Relaxed point defects in Ga10Se13 (R3)

Each is one defect in a periodic cell, named by the atoms that it adds and removes. Nearby atoms may have rearranged, and its site needn't be the most stable one. Unless it was free, the lattice is the bulk crystal's, which may come from another functional.

One interstitial Se atom (Ga40Se53, charge -2), relaxed in r2SCAN+rVV10:
93
Lattice="-10.1199 0 0 -5.0599 -8.7641 0 -5.0599 -2.9214 28.2471" pbc="T T T"
Ga -12.594 -8.251 0.773
Ga -11.652 -4.331 1.241
Ga -5.134 -2.858 1.224
Ga -8.087 -5.503 1.298
Se -8.792 -7.636 2.021
Se -5.77 -5.102 2.029
Se -9.471 -3.597 2.045
Se -2.854 -2.352 2.014
Se -6.769 -1.368 2.204
Se -12.659 -6.257 2.267
Ga -8.537 -7.462 4.33
Ga -5.843 -5.076 4.436
Ga -2.794 -2.516 4.429
Ga -9.502 -3.698 4.458
Ga -12.244 -6.353 4.606
Ga -6.506 -1.116 4.552
Se -6.427 -7.156 5.35
Se -10.822 -1.963 5.347
Se -7.258 -3.303 5.428
Se -4.254 -0.806 5.428
Se -13.07 -8.349 5.532
Se -10.051 -5.839 5.498
Se -3.659 -4.569 5.459
Se -7.162 -9.096 8.683
Se -14.337 -6.658 8.657
Se -7.971 -5.413 8.73
Se -4.974 -2.87 8.665
Se -8.628 -1.662 8.658
Se -10.704 -7.745 8.835
Se -11.387 -4.217 8.781
Ga -9.385 -9.495 9.634
Ga -12.822 -8.358 9.591
Ga -6.438 -6.944 9.604
Ga -13.552 -4.531 9.582
Ga -7.161 -3.41 9.584
Ga -10.834 -2.107 9.62
Se -12.869 -8.211 12.044
Se -13.493 -4.681 12.026
Se -7.338 -3.406 12.025
Se -9.325 -9.414 12.077
Se -6.571 -7.04 12.053
Se -10.7 -2.15 12.069
Ga -11.528 -10.079 12.91
Ga -15.101 -8.709 12.902
Ga -5.636 -4.944 12.894
Ga -12.986 -2.46 12.912
Ga -11.533 -10.095 15.35
Ga -15.107 -8.714 15.334
Ga -5.645 -4.949 15.334
Ga -12.991 -2.468 15.349
Se -9.342 -9.443 16.228
Se -12.874 -8.22 16.209
Se -6.583 -7.049 16.172
Se -13.515 -4.692 16.229
Se -7.342 -3.424 16.236
Se -10.7 -2.155 16.175
Ga -12.851 -8.387 18.648
Ga -6.464 -6.983 18.614
Ga -10.84 -2.146 18.621
Ga -9.423 -9.553 18.669
Ga -13.571 -4.554 18.672
Ga -7.161 -3.447 18.678
Se -11.368 -4.288 19.396
Se -10.755 -7.824 19.503
Se -8.014 -5.461 19.479
Se -13.701 -10.459 19.594
Se -17.293 -9.134 19.555
Se -14.369 -6.688 19.58
Se -4.991 -2.932 19.648
Se -12.957 -2.512 22.643
Se -15.06 -8.772 22.783
Se -8.697 -7.521 22.763
Se -12.266 -6.258 22.788
Se -9.255 -3.767 22.771
Se -5.707 -4.95 22.88
Se -11.438 -10.13 22.981
Ga -17.289 -9.275 23.644
Ga -11.507 -4.078 23.656
Ga -10.87 -8.01 23.825
Ga -14.479 -6.627 23.82
Ga -7.806 -5.485 23.792
Ga -13.596 -10.437 23.868
Se -17.599 -9.259 25.99
Se -11.743 -4.199 26.012
Se -10.785 -8.052 26.229
Se -14.474 -6.533 26.218
Se -7.89 -5.316 26.194
Se -13.697 -10.591 26.272
Ga -16.699 -7.249 27.024
Ga -10.185 -5.794 27.01
Ga -13.082 -8.356 27.11
Ga -16.043 -10.862 27.167
Se -19.711 -11.558 28.234

One interstitial Se atom (Ga40Se53, charge +1, atomic moments summing to 0.6 μB), loosely relaxed in r2SCAN+rVV10:
93
Lattice="-10.1199 0 0 -5.0599 -8.7641 0 -5.0599 -2.9214 28.2471" pbc="T T T"
Ga -10.542 -7.819 1.103
Ga -7.799 -5.323 1.107
Ga -11.399 -4.16 1.08
Ga -4.854 -2.851 1.093
Se -12.274 -6.275 1.943
Se -9.195 -3.476 1.91
Se -6.452 -1.154 1.921
Se -8.288 -7.555 1.998
Se -5.51 -5.044 1.968
Se -2.625 -2.3 1.951
Ga -12.086 -6.17 4.326
Ga -9.263 -3.532 4.317
Ga -6.262 -1.122 4.308
Ga -8.346 -7.395 4.404
Ga -5.659 -4.983 4.386
Ga -2.582 -2.449 4.364
Se -12.942 -8.286 5.127
Se -6.226 -7.055 5.331
Se -9.892 -5.697 5.267
Se -7.047 -3.189 5.333
Se -10.615 -1.868 5.261
Se -4.098 -0.771 5.337
Se -3.453 -4.518 5.359
Se -11.457 -7.623 7.167
Se -8.12 -5.434 8.699
Se -7.418 -9.145 8.788
Se -14.572 -6.743 8.819
Se -11.646 -4.214 8.763
Se -5.214 -2.899 8.767
Se -8.816 -1.647 8.813
Se -10.92 -7.687 9.603
Ga -6.697 -6.99 9.746
Ga -13.769 -4.575 9.687
Ga -7.398 -3.465 9.723
Ga -11.062 -2.159 9.724
Ga -9.539 -9.648 9.886
Ga -13.196 -8.401 9.988
Se -13.74 -4.809 12.094
Se -7.593 -3.541 12.127
Se -10.943 -2.275 12.147
Se -6.868 -7.127 12.159
Se -9.552 -9.569 12.287
Se -13.176 -8.314 12.369
Ga -5.875 -5.064 13.031
Ga -15.47 -8.844 13.076
Ga -13.192 -2.64 13.068
Ga -6.729 -1.478 13.075
Ga -11.784 -10.244 15.494
Ga -15.421 -8.852 15.497
Ga -5.864 -5.082 15.479
Ga -13.214 -2.633 15.49
Se -13.142 -8.34 16.24
Se -9.567 -9.57 16.268
Se -6.862 -7.153 16.306
Se -13.721 -4.852 16.341
Se -7.593 -3.573 16.339
Se -10.929 -2.312 16.298
Ga -9.628 -9.614 18.7
Ga -13.061 -8.449 18.67
Ga -6.685 -7.059 18.733
Ga -11.06 -2.236 18.726
Ga -13.779 -4.636 18.767
Ga -7.382 -3.532 18.762
Se -10.938 -7.81 19.403
Se -13.899 -10.516 19.642
Se -17.515 -9.219 19.637
Se -11.606 -4.343 19.572
Se -14.568 -6.777 19.652
Se -8.195 -5.523 19.654
Se -5.201 -2.983 19.681
Se -8.573 -7.517 22.739
Se -12.161 -6.181 22.75
Se -11.34 -10.048 22.802
Se -15.053 -8.756 22.761
Se -5.609 -4.875 22.819
Se -9.239 -3.737 22.752
Se -13.026 -2.508 22.874
Ga -13.476 -10.383 23.667
Ga -17.241 -9.265 23.693
Ga -10.778 -7.958 23.683
Ga -14.39 -6.592 23.668
Ga -7.711 -5.44 23.65
Ga -11.458 -4.033 23.702
Se -13.371 -10.512 26.088
Se -17.372 -9.237 26.119
Se -10.587 -7.996 26.11
Se -14.285 -6.466 26.088
Se -7.71 -5.252 26.076
Se -11.552 -4.102 26.142
Ga -15.638 -10.767 26.921
Ga -12.876 -8.27 26.924
Ga -16.483 -7.123 26.906
Ga -9.942 -5.779 26.911

One interstitial Se atom (Ga40Se53, charge -1, atomic moments summing to 0.6 μB), relaxed in r2SCAN+rVV10:
93
Lattice="-10.1199 0 0 -5.0599 -8.7641 0 -5.0599 -2.9214 28.2471" pbc="T T T"
Ga -12.173 -8.119 0.834
Ga -5.124 -2.852 1.221
Ga -8.069 -5.499 1.3
Ga -11.668 -4.311 1.258
Se -8.747 -7.631 2.034
Se -2.853 -2.342 2.023
Se -5.767 -5.057 2.052
Se -9.479 -3.614 2.052
Se -6.81 -1.369 2.176
Se -12.642 -6.233 2.318
Ga -8.52 -7.449 4.357
Ga -2.812 -2.495 4.45
Ga -5.83 -5.039 4.47
Ga -9.497 -3.68 4.476
Ga -6.516 -1.098 4.554
Ga -12.218 -6.328 4.681
Se -10.824 -1.93 5.305
Se -6.418 -7.116 5.371
Se -7.253 -3.278 5.432
Se -4.275 -0.784 5.431
Se -13.09 -8.338 5.504
Se -10.017 -5.817 5.522
Se -3.642 -4.547 5.485
Se -7.173 -9.11 8.701
Se -14.347 -6.664 8.683
Se -7.986 -5.425 8.74
Se -4.985 -2.891 8.678
Se -8.638 -1.67 8.678
Se -10.726 -7.773 8.809
Se -11.403 -4.219 8.77
Ga -9.404 -9.51 9.636
Ga -12.831 -8.367 9.614
Ga -6.453 -6.956 9.622
Ga -13.554 -4.539 9.605
Ga -7.172 -3.425 9.6
Ga -10.841 -2.12 9.637
Se -13.502 -4.686 12.041
Se -7.351 -3.421 12.033
Se -9.343 -9.423 12.07
Se -12.878 -8.214 12.055
Se -6.583 -7.05 12.061
Se -10.708 -2.16 12.076
Ga -11.544 -10.093 12.91
Ga -15.111 -8.716 12.906
Ga -5.646 -4.954 12.903
Ga -13 -2.459 12.916
Ga -11.551 -10.103 15.344
Ga -15.124 -8.723 15.334
Ga -5.66 -4.962 15.34
Ga -13.012 -2.467 15.35
Se -9.361 -9.437 16.216
Se -12.887 -8.219 16.19
Se -6.607 -7.064 16.164
Se -13.52 -4.699 16.219
Se -7.367 -3.434 16.215
Se -10.713 -2.172 16.162
Ga -9.441 -9.556 18.647
Ga -12.866 -8.39 18.617
Ga -6.48 -6.986 18.598
Ga -7.181 -3.458 18.647
Ga -10.861 -2.16 18.594
Ga -13.59 -4.557 18.65
Se -11.406 -4.277 19.423
Se -17.31 -9.142 19.533
Se -10.778 -7.838 19.498
Se -8.031 -5.466 19.472
Se -13.719 -10.467 19.559
Se -14.383 -6.694 19.559
Se -5.015 -2.935 19.622
Se -8.718 -7.544 22.749
Se -13.046 -2.561 22.711
Se -15.096 -8.803 22.788
Se -12.296 -6.28 22.788
Se -9.285 -3.793 22.779
Se -5.721 -4.971 22.889
Se -11.461 -10.149 22.975
Ga -17.336 -9.308 23.607
Ga -11.536 -4.104 23.65
Ga -13.613 -10.459 23.843
Ga -10.897 -8.022 23.795
Ga -14.509 -6.659 23.815
Ga -7.821 -5.515 23.771
Se -17.553 -9.292 25.99
Se -11.718 -4.186 26.041
Se -10.772 -8.04 26.209
Se -14.478 -6.564 26.222
Se -7.886 -5.345 26.184
Se -13.617 -10.605 26.268
Ga -15.927 -10.851 27.039
Ga -16.702 -7.26 27.048
Ga -10.16 -5.799 27.019
Ga -13.052 -8.348 27.118
Se -19.434 -11.288 28.146

Ga in place of one Se atom (Ga41Se51, charge +1), relaxed in r2SCAN+rVV10:
92
Lattice="-10.1199 0 0 -5.0599 -8.7641 0 -5.0599 -2.9214 28.2471" pbc="T T T"
Ga -10.78 -7.917 1.247
Ga -8.007 -5.418 1.235
Ga -5.086 -2.886 1.249
Ga -11.626 -4.302 1.256
Se -8.503 -7.657 2.106
Se -5.706 -5.116 2.059
Se -9.425 -3.634 2.117
Se -2.826 -2.397 2.093
Se -6.683 -1.225 2.141
Se -12.493 -6.408 2.169
Ga -8.524 -7.507 4.515
Ga -5.821 -5.095 4.474
Ga -9.447 -3.712 4.534
Ga -2.74 -2.558 4.503
Ga -12.277 -6.384 4.573
Ga -6.496 -1.161 4.554
Se -6.37 -7.193 5.367
Se -10.773 -1.987 5.39
Se -10.076 -5.881 5.498
Se -3.625 -4.62 5.464
Se -7.211 -3.328 5.458
Se -4.253 -0.867 5.473
Se -12.931 -8.357 5.673
Se -7.068 -9.257 8.596
Se -14.584 -6.571 8.602
Se -5.172 -2.918 8.59
Se -11.481 -4.311 8.741
Se -8.603 -1.596 8.683
Se -8.245 -5.631 8.787
Ga -10.58 -7.175 9.019
Ga -9.401 -9.402 9.389
Ga -12.931 -8.069 9.588
Ga -13.711 -4.484 9.566
Ga -7.318 -3.453 9.634
Ga -6.578 -7.125 9.654
Ga -10.774 -2.185 9.664
Se -9.433 -9.469 11.895
Se -12.933 -8.198 12.037
Se -13.586 -4.683 11.965
Se -7.444 -3.486 12.029
Se -6.67 -7.112 12.058
Se -10.741 -2.221 12.075
Ga -6.531 -1.341 12.843
Ga -15.161 -8.758 12.908
Ga -5.705 -5.005 12.896
Ga -2.957 -2.446 12.869
Ga -11.592 -10.103 15.298
Ga -15.169 -8.738 15.345
Ga -5.696 -4.981 15.337
Ga -13.076 -2.458 15.319
Se -6.655 -7.072 16.141
Se -10.774 -2.19 16.125
Se -9.414 -9.421 16.165
Se -12.927 -8.227 16.153
Se -13.551 -4.701 16.171
Se -7.409 -3.436 16.161
Ga -9.493 -9.544 18.608
Ga -12.91 -8.388 18.594
Ga -6.533 -6.981 18.585
Ga -13.632 -4.552 18.615
Ga -7.236 -3.454 18.607
Ga -10.919 -2.158 18.571
Se -8.091 -5.457 19.438
Se -11.466 -4.261 19.432
Se -13.773 -10.464 19.523
Se -17.366 -9.138 19.508
Se -10.82 -7.815 19.456
Se -14.427 -6.687 19.526
Se -5.065 -2.929 19.569
Se -15.17 -8.765 22.832
Se -8.707 -7.527 22.827
Se -12.303 -6.216 22.844
Se -9.356 -3.772 22.831
Se -13.099 -2.519 22.846
Se -11.468 -10.091 22.923
Se -5.752 -4.898 22.916
Ga -13.621 -10.411 23.765
Ga -17.365 -9.288 23.752
Ga -10.908 -7.991 23.789
Ga -14.536 -6.608 23.784
Ga -7.843 -5.463 23.788
Ga -11.587 -4.056 23.762
Se -13.573 -10.558 26.194
Se -17.55 -9.297 26.182
Se -10.777 -8.021 26.23
Se -14.484 -6.523 26.217
Se -7.889 -5.312 26.225
Se -11.736 -4.144 26.2
Ga -15.842 -10.828 27.047
Ga -13.07 -8.324 27.048
Ga -10.145 -5.801 27.05
Ga -16.679 -7.206 27.058

Ga in place of one Se atom (Ga41Se51, charge -1), loosely relaxed in r2SCAN+rVV10:
92
Lattice="-10.1199 0 0 -5.0599 -8.7641 0 -5.0599 -2.9214 28.2471" pbc="T T T"
Ga -7.985 -5.395 1.23
Ga -11.617 -4.265 1.238
Ga -5.074 -2.871 1.247
Ga -10.754 -7.872 1.263
Se -9.394 -3.551 1.982
Se -8.495 -7.605 2.135
Se -5.699 -5.083 2.07
Se -2.824 -2.373 2.069
Se -6.651 -1.187 2.118
Se -12.463 -6.358 2.165
Ga -9.43 -3.604 4.422
Ga -5.813 -5.028 4.517
Ga -2.734 -2.497 4.514
Ga -8.526 -7.417 4.575
Ga -12.238 -6.319 4.595
Ga -6.468 -1.104 4.551
Se -10.739 -1.86 5.264
Se -6.348 -7.141 5.363
Se -7.219 -3.254 5.432
Se -10.043 -5.719 5.458
Se -3.601 -4.565 5.473
Se -4.242 -0.807 5.478
Se -12.954 -8.314 5.598
Ga -10.654 -7.293 8.162
Se -5.14 -3.055 8.623
Se -7.204 -9.265 8.709
Se -14.492 -6.743 8.717
Se -8.632 -1.692 8.739
Se -11.491 -4.302 8.781
Se -8.23 -5.606 8.86
Ga -9.726 -9.419 9.362
Ga -12.571 -8.255 9.638
Ga -6.563 -7.112 9.605
Ga -13.693 -4.625 9.573
Ga -7.306 -3.534 9.6
Ga -10.831 -2.179 9.64
Se -9.463 -9.487 11.938
Se -13.582 -4.728 12.014
Se -7.437 -3.5 12.045
Se -12.96 -8.24 12.146
Se -6.686 -7.13 12.07
Se -10.78 -2.239 12.097
Ga -2.996 -2.46 12.835
Ga -15.194 -8.78 12.892
Ga -5.723 -5.036 12.862
Ga -6.542 -1.369 12.857
Ga -11.607 -10.152 15.29
Ga -15.216 -8.783 15.323
Ga -5.719 -5.014 15.306
Ga -13.095 -2.494 15.287
Se -9.432 -9.458 16.199
Se -12.96 -8.272 16.171
Se -6.675 -7.094 16.19
Se -13.578 -4.731 16.204
Se -7.421 -3.477 16.216
Se -10.801 -2.229 16.174
Ga -9.495 -9.56 18.607
Ga -12.927 -8.41 18.576
Ga -6.548 -6.997 18.6
Ga -13.645 -4.578 18.612
Ga -7.252 -3.475 18.626
Ga -10.933 -2.178 18.585
Se -17.375 -9.153 19.545
Se -10.845 -7.859 19.495
Se -14.437 -6.712 19.548
Se -8.064 -5.469 19.542
Se -11.505 -4.259 19.505
Se -13.787 -10.479 19.552
Se -5.072 -2.946 19.583
Se -15.169 -8.768 22.814
Se -8.708 -7.536 22.806
Se -12.303 -6.213 22.837
Se -9.36 -3.774 22.815
Se -11.47 -10.099 22.92
Se -5.744 -4.896 22.926
Se -13.104 -2.522 22.853
Ga -17.361 -9.289 23.739
Ga -13.625 -10.414 23.753
Ga -10.911 -7.993 23.77
Ga -14.534 -6.616 23.778
Ga -7.846 -5.47 23.763
Ga -11.585 -4.056 23.761
Se -13.573 -10.569 26.178
Se -17.54 -9.295 26.165
Se -10.771 -8.016 26.207
Se -14.473 -6.539 26.204
Se -7.894 -5.318 26.195
Se -11.727 -4.137 26.198
Ga -13.055 -8.343 27.048
Ga -15.835 -10.818 27.064
Ga -16.68 -7.201 27.051
Ga -10.142 -5.802 27.056

Ga in place of one Se atom (Ga41Se51, charge -3), loosely relaxed in r2SCAN+rVV10:
92
Lattice="-10.1199 0 0 -5.0599 -8.7641 0 -5.0599 -2.9214 28.2471" pbc="T T T"
Ga -10.847 -7.988 1.22
Ga -8.106 -5.375 1.218
Ga -11.727 -4.284 1.373
Ga -5.141 -2.943 1.358
Se -8.564 -7.635 1.88
Se -5.809 -5.204 1.993
Se -12.542 -6.451 2.108
Se -9.51 -3.59 2.075
Se -6.599 -1.249 2.271
Se -2.977 -2.522 2.389
Ga -8.937 -7.751 4.384
Ga -6.134 -5.337 4.495
Ga -12.337 -6.54 4.573
Ga -9.466 -3.765 4.555
Ga -5.737 -0.63 4.64
Ga -2.914 -2.903 4.926
Se -6.646 -7.551 5.073
Se -7.244 -3.396 5.266
Se -12.906 -8.628 5.405
Se -10.183 -5.871 5.448
Se -10.885 -2.108 5.396
Se -3.847 -5.043 5.485
Se -4.359 -1.641 6.394
Se -14.218 -6.708 8.641
Ga -4.852 -2.818 8.589
Se -8.655 -1.65 8.598
Se -7.091 -9.045 8.756
Se -8.049 -5.561 8.798
Se -10.675 -7.664 8.904
Se -11.101 -4.306 8.979
Ga -7.054 -3.465 9.14
Ga -13.418 -4.458 9.327
Ga -12.764 -8.42 9.546
Ga -9.376 -9.509 9.641
Ga -6.301 -6.919 9.555
Ga -10.802 -2.083 9.595
Se -7.221 -3.365 11.795
Se -13.441 -4.614 11.922
Se -12.834 -8.193 12.017
Se -6.495 -6.981 12.026
Se -10.653 -2.119 12.083
Se -9.272 -9.284 12.153
Ga -15.066 -8.674 12.836
Ga -5.571 -4.848 12.754
Ga -12.973 -2.412 12.809
Ga -6.426 -1.327 12.779
Ga -11.554 -10.082 15.22
Ga -5.638 -4.893 15.208
Ga -12.995 -2.437 15.245
Ga -15.109 -8.676 15.263
Se -6.594 -6.998 16.102
Se -10.713 -2.122 16.146
Se -9.368 -9.41 16.162
Se -12.867 -8.19 16.158
Se -13.509 -4.654 16.19
Se -7.362 -3.398 16.174
Ga -6.496 -6.923 18.511
Ga -10.88 -2.096 18.545
Ga -9.45 -9.502 18.56
Ga -12.881 -8.344 18.557
Ga -13.605 -4.509 18.584
Ga -7.207 -3.401 18.575
Se -8.034 -5.41 19.442
Se -13.741 -10.413 19.532
Se -17.328 -9.069 19.489
Se -10.8 -7.815 19.486
Se -14.403 -6.646 19.514
Se -11.47 -4.166 19.485
Se -5.035 -2.881 19.556
Se -15.273 -8.723 22.812
Se -8.804 -7.483 22.802
Se -12.41 -6.176 22.811
Se -9.446 -3.729 22.808
Se -11.586 -10.027 22.866
Se -5.862 -4.884 22.857
Se -13.18 -2.478 22.867
Ga -13.719 -10.363 23.767
Ga -17.461 -9.232 23.768
Ga -11.007 -7.944 23.776
Ga -14.643 -6.565 23.784
Ga -7.941 -5.422 23.787
Ga -11.669 -4.038 23.767
Se -13.695 -10.497 26.159
Se -17.642 -9.24 26.17
Se -10.877 -7.98 26.184
Se -14.615 -6.474 26.189
Se -7.983 -5.27 26.199
Se -11.809 -4.159 26.173
Ga -15.972 -10.824 27.056
Ga -13.171 -8.254 27.053
Ga -10.203 -5.795 27.143
Ga -16.8 -7.145 27.153

Ga in place of one Se atom (Ga41Se51, charge -2, atomic moments summing to 0.7 μB), loosely relaxed in r2SCAN+rVV10:
92
Lattice="-10.1199 0 0 -5.0599 -8.7641 0 -5.0599 -2.9214 28.2471" pbc="T T T"
Ga -10.844 -7.967 1.204
Ga -8.103 -5.37 1.214
Ga -11.721 -4.273 1.365
Ga -5.132 -2.94 1.353
Se -8.558 -7.633 1.89
Se -5.805 -5.2 2.003
Se -12.539 -6.437 2.113
Se -9.501 -3.576 2.075
Se -6.605 -1.236 2.243
Se -2.969 -2.505 2.394
Ga -8.928 -7.744 4.366
Ga -6.126 -5.323 4.487
Ga -9.448 -3.735 4.541
Ga -12.325 -6.519 4.563
Ga -5.767 -0.624 4.581
Ga -2.895 -2.901 4.897
Se -6.657 -7.524 5.116
Se -7.22 -3.362 5.258
Se -12.897 -8.602 5.419
Se -10.16 -5.859 5.427
Se -10.879 -2.103 5.422
Se -3.838 -5.028 5.492
Se -4.348 -1.6 6.367
Ga -4.848 -2.87 8.424
Se -14.277 -6.756 8.624
Se -8.623 -1.637 8.623
Se -7.894 -5.44 8.679
Se -7.126 -9.118 8.765
Se -10.657 -7.66 8.863
Se -11.116 -4.331 8.939
Ga -13.449 -4.504 9.266
Ga -7.041 -3.349 9.374
Ga -9.443 -9.512 9.635
Ga -12.77 -8.373 9.577
Ga -6.359 -6.969 9.594
Ga -10.788 -2.124 9.628
Se -13.476 -4.624 11.852
Se -7.27 -3.383 11.874
Se -12.838 -8.183 12.028
Se -6.533 -6.997 12.039
Se -9.308 -9.351 12.098
Se -10.659 -2.138 12.092
Ga -11.515 -10.084 12.833
Ga -5.563 -4.877 12.78
Ga -12.983 -2.456 12.817
Ga -15.079 -8.685 12.85
Ga -5.627 -4.905 15.231
Ga -11.552 -10.079 15.266
Ga -15.108 -8.685 15.278
Ga -12.998 -2.45 15.257
Se -6.588 -7.005 16.101
Se -10.711 -2.134 16.131
Se -9.357 -9.413 16.154
Se -12.872 -8.191 16.159
Se -13.502 -4.665 16.19
Se -7.354 -3.407 16.168
Ga -6.496 -6.927 18.524
Ga -10.881 -2.103 18.544
Ga -9.445 -9.507 18.567
Ga -12.877 -8.347 18.571
Ga -13.598 -4.511 18.599
Ga -7.201 -3.405 18.585
Se -8.044 -5.413 19.428
Se -13.743 -10.418 19.524
Se -17.325 -9.077 19.488
Se -10.788 -7.804 19.465
Se -14.4 -6.648 19.515
Se -11.455 -4.179 19.473
Se -5.03 -2.884 19.56
Se -15.274 -8.723 22.818
Se -8.804 -7.484 22.803
Se -12.409 -6.177 22.819
Se -9.451 -3.733 22.814
Se -11.586 -10.025 22.865
Se -5.866 -4.886 22.858
Se -13.187 -2.482 22.877
Ga -13.719 -10.367 23.763
Ga -17.464 -9.233 23.769
Ga -11.006 -7.945 23.781
Ga -14.644 -6.564 23.785
Ga -7.944 -5.424 23.791
Ga -11.673 -4.039 23.778
Se -13.687 -10.494 26.159
Se -17.644 -9.236 26.174
Se -10.872 -7.981 26.191
Se -14.612 -6.472 26.193
Se -7.979 -5.265 26.206
Se -11.807 -4.153 26.187
Ga -15.965 -10.81 27.041
Ga -13.168 -8.252 27.047
Ga -16.798 -7.142 27.146
Ga -10.199 -5.794 27.137

Se in place of one Ga atom (Ga39Se53, charge +1), loosely relaxed in r2SCAN+rVV10:
92
Lattice="-10.1199 0 0 -5.0599 -8.7641 0 -5.0599 -2.9214 28.2471" pbc="T T T"
Ga -10.791 -7.801 1.195
Ga -8.087 -5.492 1.209
Ga -11.5 -4.253 1.191
Se -5.055 -2.92 1.49
Se -5.73 -5.429 1.921
Se -2.556 -2.225 1.942
Se -6.865 -1.077 1.937
Se -8.573 -7.681 2.139
Se -12.464 -6.276 2.096
Se -9.346 -3.635 2.12
Ga -5.848 -5.137 4.364
Ga -2.761 -2.506 4.392
Ga -6.58 -1.134 4.392
Ga -12.283 -6.357 4.527
Ga -9.485 -3.734 4.548
Ga -8.6 -7.48 4.566
Se -13.19 -8.378 5.265
Se -6.412 -7.191 5.329
Se -3.664 -4.574 5.319
Se -7.199 -3.319 5.315
Se -10.806 -1.951 5.302
Se -4.352 -0.886 5.353
Se -10.137 -5.858 5.54
Se -7.236 -9.131 8.682
Se -10.816 -7.849 8.716
Se -14.412 -6.688 8.666
Se -8.032 -5.438 8.699
Se -11.484 -4.235 8.729
Se -5.046 -2.926 8.674
Se -8.706 -1.694 8.657
Ga -9.468 -9.533 9.628
Ga -12.904 -8.39 9.619
Ga -6.519 -6.977 9.62
Ga -13.619 -4.568 9.62
Ga -7.238 -3.441 9.608
Ga -10.907 -2.151 9.631
Se -9.408 -9.433 12.048
Se -12.937 -8.228 12.042
Se -6.653 -7.064 12.047
Se -13.553 -4.708 12.037
Se -7.413 -3.447 12.026
Se -10.768 -2.184 12.059
Ga -15.181 -8.735 12.896
Ga -5.703 -4.978 12.902
Ga -13.058 -2.471 12.906
Ga -6.544 -1.347 12.9
Ga -11.608 -10.113 15.34
Ga -15.182 -8.734 15.339
Ga -5.705 -4.975 15.345
Ga -13.067 -2.471 15.346
Se -9.418 -9.434 16.202
Se -12.939 -8.223 16.185
Se -6.664 -7.068 16.173
Se -13.559 -4.707 16.216
Se -7.418 -3.447 16.217
Se -10.77 -2.186 16.169
Ga -9.49 -9.544 18.625
Ga -12.918 -8.383 18.606
Ga -6.541 -6.983 18.6
Ga -13.634 -4.552 18.636
Ga -7.238 -3.456 18.639
Ga -10.916 -2.154 18.594
Se -17.367 -9.137 19.545
Se -10.831 -7.833 19.501
Se -8.065 -5.455 19.521
Se -11.483 -4.24 19.497
Se -13.772 -10.459 19.561
Se -14.435 -6.686 19.557
Se -5.064 -2.927 19.601
Se -15.169 -8.76 22.763
Se -8.706 -7.511 22.85
Se -9.368 -3.777 22.848
Se -12.278 -6.213 22.86
Se -11.419 -10.085 22.996
Se -5.758 -4.851 23.001
Se -13.131 -2.546 22.954
Ga -13.618 -10.391 23.711
Ga -17.344 -9.28 23.721
Ga -14.532 -6.616 23.732
Ga -10.894 -7.97 23.831
Ga -7.856 -5.454 23.815
Ga -11.58 -4.07 23.813
Se -13.558 -10.561 26.137
Se -17.526 -9.272 26.148
Se -14.449 -6.513 26.159
Se -10.766 -8.027 26.321
Se -7.885 -5.291 26.301
Se -11.722 -4.144 26.304
Ga -15.803 -10.769 27.027
Ga -13.119 -8.34 27.037
Ga -16.615 -7.208 27.027
Ga -10.125 -5.812 27.02

Se in place of one Ga atom (Ga39Se53, charge -1), loosely relaxed in r2SCAN+rVV10:
92
Lattice="-10.1199 0 0 -5.0599 -8.7641 0 -5.0599 -2.9214 28.2471" pbc="T T T"
Ga -10.741 -7.792 1.213
Se -5.851 -3.086 1.195
Ga -7.879 -5.581 1.288
Ga -11.477 -4.112 1.334
Se -5.549 -5.77 1.867
Se -7.012 -0.918 1.869
Se -8.519 -7.808 2.081
Se -12.363 -6.228 2.092
Se -9.222 -3.73 2.139
Se -2.443 -2.166 2.051
Ga -5.712 -5.297 4.227
Ga -2.65 -2.57 4.343
Ga -6.53 -1.182 4.262
Ga -8.532 -7.607 4.497
Ga -12.231 -6.43 4.508
Ga -9.403 -3.801 4.538
Se -7.067 -3.408 5.168
Se -13.102 -8.457 5.297
Se -3.604 -4.666 5.309
Se -4.314 -0.971 5.316
Se -6.403 -7.23 5.395
Se -10.051 -5.968 5.477
Se -10.778 -2.205 5.567
Se -14.414 -6.714 8.648
Se -5.042 -2.954 8.648
Se -8.701 -1.717 8.64
Se -7.24 -9.156 8.663
Se -10.81 -7.853 8.737
Se -8.06 -5.458 8.728
Se -11.457 -4.311 8.828
Ga -9.471 -9.561 9.595
Ga -12.906 -8.416 9.592
Ga -6.519 -6.995 9.584
Ga -13.629 -4.597 9.607
Ga -7.233 -3.458 9.582
Ga -10.909 -2.174 9.598
Se -9.412 -9.455 12.033
Se -12.95 -8.242 12.033
Se -6.65 -7.071 12.034
Se -13.579 -4.717 12.043
Se -7.413 -3.445 12.018
Se -10.777 -2.183 12.05
Ga -15.191 -8.742 12.89
Ga -5.721 -4.982 12.903
Ga -13.061 -2.482 12.897
Ga -6.548 -1.349 12.894
Ga -11.615 -10.11 15.333
Ga -15.195 -8.734 15.326
Ga -5.726 -4.972 15.342
Ga -13.074 -2.475 15.334
Se -9.423 -9.443 16.201
Se -12.956 -8.229 16.183
Se -6.673 -7.067 16.175
Se -13.581 -4.703 16.219
Se -7.427 -3.437 16.23
Se -10.782 -2.178 16.171
Ga -9.492 -9.538 18.632
Ga -12.923 -8.375 18.615
Ga -6.544 -6.974 18.606
Ga -13.641 -4.548 18.647
Ga -10.924 -2.134 18.604
Ga -7.241 -3.445 18.659
Se -10.817 -7.781 19.43
Se -8.059 -5.445 19.533
Se -11.476 -4.238 19.466
Se -13.779 -10.446 19.569
Se -17.373 -9.12 19.553
Se -14.44 -6.679 19.565
Se -5.066 -2.916 19.614
Se -11.514 -9.937 22.8
Se -15.195 -8.635 22.824
Se -13.075 -2.397 22.84
Se -8.706 -7.392 22.877
Se -12.332 -6.097 22.859
Se -9.363 -3.704 22.867
Se -5.785 -4.744 23.133
Ga -13.636 -10.302 23.723
Ga -17.372 -9.168 23.793
Ga -10.929 -7.886 23.783
Ga -11.598 -3.951 23.808
Ga -14.543 -6.511 23.859
Ga -7.887 -5.358 23.972
Se -13.54 -10.509 26.108
Se -17.527 -9.211 26.192
Se -10.809 -7.996 26.201
Se -11.764 -4.038 26.226
Se -14.455 -6.465 26.26
Se -7.993 -5.266 26.404
Ga -15.78 -10.721 27.041
Ga -13.088 -8.31 27.118
Ga -10.297 -5.797 27.112
Ga -16.647 -7.142 27.166
